Relaxed crystal structures

Sr7LaIr4Nb4O24 (P1), relaxed in r2SCAN:
{"group": "P1", "cell": {"a": 7.977, "b": 7.986, "c": 7.974, "alpha": 90, "beta": 90, "gamma": 90.33}, "sites": [["La", "1a", 0.0099, 0.0158, 0.2493], ["Sr", "1a", 0.5113, 0.5143, 0.2494], ["Sr", "1a", 0.5134, 0.0093, 0.2512], ["Sr", "1a", 0.0135, 0.5107, 0.2518], ["Sr", "1a", 0.9898, 0.9871, 0.7511], ["Sr", "1a", 0.4912, 0.488, 0.7519], ["Sr", "1a", 0.4858, 0.9906, 0.7485], ["Sr", "1a", 0.9872, 0.4926, 0.7491], ["Ir", "1a", 0.2497, 0.2497, 0.001], ["Ir", "1a", 0.7504, 0.751, 0.0008], ["Ir", "1a", 0.2496, 0.7511, 0.4998], ["Ir", "1a", 0.7504, 0.25, 0.5], ["Nb", "1a", 0.2507, 0.7487, 0.9974], ["Nb", "1a", 0.7479, 0.2531, 0.9992], ["Nb", "1a", 0.2521, 0.2523, 0.503], ["Nb", "1a", 0.7493, 0.7478, 0.5015], ["O", "1a", 0.269, 0.2072, 0.2549], ["O", "1a", 0.7761, 0.718, 0.255], ["O", "1a", 0.7177, 0.2761, 0.2457], ["O", "1a", 0.2106, 0.7854, 0.2459], ["O", "1a", 0.7262, 0.7862, 0.7455], ["O", "1a", 0.2262, 0.2872, 0.746], ["O", "1a", 0.2827, 0.7222, 0.7544], ["O", "1a", 0.7832, 0.2237, 0.7558], ["O", "1a", 0.495, 0.7792, 0.0308], ["O", "1a", 0.9959, 0.2745, 0.0362], ["O", "1a", 0.2777, 0.4956, 0.4655], ["O", "1a", 0.7867, 0.9963, 0.4632], ["O", "1a", 0.5045, 0.2209, 0.9707], ["O", "1a", 0.0042, 0.7222, 0.971], ["O", "1a", 0.7199, 0.5045, 0.532], ["O", "1a", 0.2183, 0.0054, 0.5318], ["O", "1a", 0.2207, 0.9957, 0.9693], ["O", "1a", 0.7246, 0.4964, 0.9689], ["O", "1a", 0.4957, 0.2243, 0.5284], ["O", "1a", 0.9956, 0.7228, 0.5285], ["O", "1a", 0.7823, 0.0045, 0.0376], ["O", "1a", 0.2755, 0.5053, 0.0351], ["O", "1a", 0.5051, 0.7796, 0.4716], ["O", "1a", 0.0044, 0.2727, 0.4662]]}

SrLaHfIrO6 (Pc), relaxed in r2SCAN:
{"group": "Pn", "cell": {"a": 5.679, "b": 5.722, "c": 8.041, "beta": 89.71}, "sites": [["La", "2a", 0.99, 0.7908, 0.25], ["Sr", "2a", 0.0061, 0.7155, 0.7532], ["Ir", "2a", -0.0006, 0.2488, 0.0024], ["Hf", "2a", 0.4992, 0.747, 0.0019], ["O", "2a", 0.0708, 0.2276, 0.2522], ["O", "2a", 0.9141, 0.2659, 0.7522], ["O", "2a", 0.7151, 0.0312, 0.0432], ["O", "2a", 0.293, 0.4565, 0.9591], ["O", "2a", 0.2146, 0.9639, 0.965], ["O", "2a", 0.7916, 0.5408, 0.0444]]}

NaCa15Ir8Ta8O48 (P1), relaxed in r2SCAN:
{"group": "P1", "cell": {"a": 10.858, "b": 11.188, "c": 11.043, "alpha": 59.58, "beta": 59.94, "gamma": 89.97}, "sites": [["Na", "1a", 0.3704, 0.3963, 0.2491], ["Ca", "1a", 0.8708, 0.4048, 0.243], ["Ca", "1a", 0.3671, 0.9, 0.2513], ["Ca", "1a", 0.8692, 0.9021, 0.2478], ["Ca", "1a", 0.1312, 0.1515, 0.2527], ["Ca", "1a", 0.63, 0.1515, 0.2525], ["Ca", "1a", 0.1321, 0.6486, 0.2526], ["Ca", "1a", 0.6289, 0.6486, 0.2522], ["Ca", "1a", 0.1311, 0.0982, 0.7516], ["Ca", "1a", 0.6309, 0.0979, 0.7523], ["Ca", "1a", 0.1315, 0.5965, 0.7517], ["Ca", "1a", 0.6295, 0.5967, 0.7537], ["Ca", "1a", 0.3674, 0.3513, 0.7481], ["Ca", "1a", 0.8716, 0.3516, 0.7471], ["Ca", "1a", 0.3672, 0.8475, 0.7484], ["Ca", "1a", 0.8712, 0.8491, 0.7469], ["Ir", "1a", 0, 0.2503, -0.0002], ["Ir", "1a", 0.4994, 0.25, -0.0001], ["Ir", "1a", 0.0008, 0.75, -0.0002], ["Ir", "1a", 0.5002, 0.7505, -0.0011], ["Ir", "1a", -0.0006, 0.2497, 0.5008], ["Ir", "1a", 0.5006, 0.2504, 0.5], ["Ir", "1a", -0.0004, 0.749, 0.5008], ["Ir", "1a", 0.4996, 0.7501, 0.4993], ["Ta", "1a", 0.2499, -0.0003, 0.0003], ["Ta", "1a", 0.7497, -0.0002, 0.0002], ["Ta", "1a", 0.2519, 0.4994, 0.0026], ["Ta", "1a", 0.7457, 0.4997, 0.0025], ["Ta", "1a", 0.2502, 0.0032, 0.4982], ["Ta", "1a", 0.7499, 0, 0.4997], ["Ta", "1a", 0.2519, 0.4979, 0.4961], ["Ta", "1a", 0.75, 0.4998, 0.4999], ["O", "1a", 0.4207, 0.1076, 0.253], ["O", "1a", 0.9202, 0.1088, 0.2534], ["O", "1a", 0.4179, 0.6109, 0.2522], ["O", "1a", 0.9208, 0.6084, 0.2539], ["O", "1a", 0.0788, 0.3629, 0.2473], ["O", "1a", 0.5844, 0.3649, 0.2466], ["O", "1a", 0.0796, 0.8607, 0.2468], ["O", "1a", 0.58, 0.8618, 0.2459], ["O", "1a", 0.0812, 0.3911, 0.7462], ["O", "1a", 0.579, 0.3913, 0.746], ["O", "1a", 0.081, 0.8914, 0.7467], ["O", "1a", 0.5797, 0.8925, 0.7457], ["O", "1a", 0.4199, 0.1379, 0.7542], ["O", "1a", 0.9195, 0.1372, 0.7541], ["O", "1a", 0.4197, 0.6374, 0.7525], ["O", "1a", 0.9208, 0.6374, 0.754], ["O", "1a", 0.3226, 0.1186, 0.0515], ["O", "1a", 0.8229, 0.1196, 0.0504], ["O", "1a", 0.3245, 0.6283, 0.0411], ["O", "1a", 0.8245, 0.6204, 0.0496], ["O", "1a", 0.1716, 0.1655, 0.4545], ["O", "1a", 0.6776, 0.1707, 0.4488], ["O", "1a", 0.1755, 0.6685, 0.4512], ["O", "1a", 0.6766, 0.6699, 0.4488], ["O", "1a", 0.1755, 0.38, 0.9511], ["O", "1a", 0.6758, 0.3812, 0.9491], ["O", "1a", 0.177, 0.8814, 0.9489], ["O", "1a", 0.6768, 0.8796, 0.9502], ["O", "1a", 0.3237, 0.329, 0.5549], ["O", "1a", 0.8229, 0.33, 0.5511], ["O", "1a", 0.3228, 0.8303, 0.5497], ["O", "1a", 0.8235, 0.8305, 0.5485], ["O", "1a", 0.124, 0.1208, 0.9571], ["O", "1a", 0.6248, 0.1213, 0.956], ["O", "1a", 0.1238, 0.6201, 0.9558], ["O", "1a", 0.6313, 0.629, 0.9475], ["O", "1a", 0.3762, 0.0773, 0.5438], ["O", "1a", 0.8753, 0.0767, 0.5441], ["O", "1a", 0.3762, 0.5775, 0.5423], ["O", "1a", 0.8733, 0.5768, 0.5459], ["O", "1a", 0.3751, 0.3787, 0.0404], ["O", "1a", 0.8745, 0.3783, 0.0432], ["O", "1a", 0.3748, 0.878, 0.0453], ["O", "1a", 0.8758, 0.8791, 0.0438], ["O", "1a", 0.1181, 0.4212, 0.4624], ["O", "1a", 0.6258, 0.4232, 0.4547], ["O", "1a", 0.125, 0.9225, 0.4552], ["O", "1a", 0.6247, 0.9231, 0.4552]]}
